Relaxed surfaces of ZrCa6O8 (Cmc21)

Miller indices refer to the conventional cell with roughly a = 3.4 Å, b = 11.0 Å, c = 23.2 Å. A slab's termination, or an adsorbate's site, needn't be the most stable one. Unless it was free, the lattice is the bulk crystal's, which may come from another functional.

A (130) slab (36 Ca, 48 O and 6 Zr atoms), relaxed in RPBE with the first 46 atoms held:
90
Lattice="7.6215 0 0 0 23.021 0 0 0 23.8855" pbc="T T F"
O 3.775 8.547 10.229
O 1.161 15.628 10.164
Ca 6.363 2.266 10.27
Ca 3.842 17.737 10.287
O 3.943 2.982 10.377
Ca 1.543 7.648 10.5
Zr 6.757 15.308 10.618
Zr 1.823 3.797 10.748
O 6.83 7.225 10.682
O 1.75 18.735 10.683
Ca 7.037 19.159 10.865
O 4.637 14.492 10.988
Ca 4.739 6.227 11.078
Ca 2.217 13.776 11.095
O 4.805 20.058 11.136
O 7.419 4.117 11.201
O 2.49 5.576 11.335
O 7.527 13.193 11.297
Ca 2.513 20.763 11.356
Ca 5.305 12.232 11.576
O 0.255 21.645 11.604
O 2.999 11.606 11.783
Ca 5.592 22.203 11.829
O 3.361 0.095 12.102
Ca 0.768 10.692 12.056
Ca 1.055 0.721 12.309
O 6.104 10.135 12.281
Ca 3.846 9.253 12.53
O 6.454 1.682 12.589
O 3.87 17.087 12.551
O 1.554 8.547 12.749
O 6.562 15.628 12.684
Ca 4.142 2.266 12.791
Ca 1.621 17.737 12.808
O 1.722 2.982 12.897
Ca 6.944 7.648 13.021
Zr 4.536 15.308 13.138
O 4.609 7.225 13.202
O 7.151 18.735 13.204
Zr 7.224 3.797 13.268
Ca 4.816 19.159 13.385
O 2.416 14.492 13.508
Ca 2.518 6.227 13.598
Ca 7.618 13.776 13.615
O 5.198 4.117 13.722
O 2.584 20.058 13.657
O 0.629 17.04 7.484
Ca 6.095 17.881 7.889
O 3.303 15.669 8.058
Zr 1.406 15.343 8.216
O 4.007 18.834 8.251
Ca 1.701 19.018 8.303
Ca 4.449 13.821 8.586
O 7.072 20.002 8.596
O 6.753 14.428 8.681
O 2.079 13.144 8.752
Ca 4.718 20.829 8.854
Ca 7.534 12.24 9.077
O 2.503 21.727 9.134
O 5.217 11.592 9.319
Ca 0.223 22.086 9.259
Ca 3.006 10.715 9.54
O 5.662 0.097 9.598
Ca 3.327 0.776 9.753
O 0.735 10.107 9.767
O 1.159 1.938 9.976
Ca 6.094 9.25 10.009
O 6.106 17.126 10.047
O 0.253 5.615 13.838
O 5.2 13.448 13.909
Ca 0.265 20.761 13.876
Ca 3.033 12.287 14.132
O 5.624 21.618 14.119
O 0.698 11.608 14.287
Ca 3.353 22.226 14.345
O 1.142 0.082 14.567
Ca 6.136 10.576 14.626
Ca 6.447 0.73 14.809
O 3.856 10.217 14.752
Ca 1.642 9.319 15.031
O 4.281 1.634 15.134
O 7.228 2.917 15.205
Ca 1.91 2.31 15.3
O 6.908 8.491 15.289
O 2.353 7.323 15.634
Ca 4.658 7.507 15.583
Zr 4.954 3.832 15.67
O 3.057 4.158 15.827
Ca 0.264 6.371 15.997
O 5.731 5.53 16.402
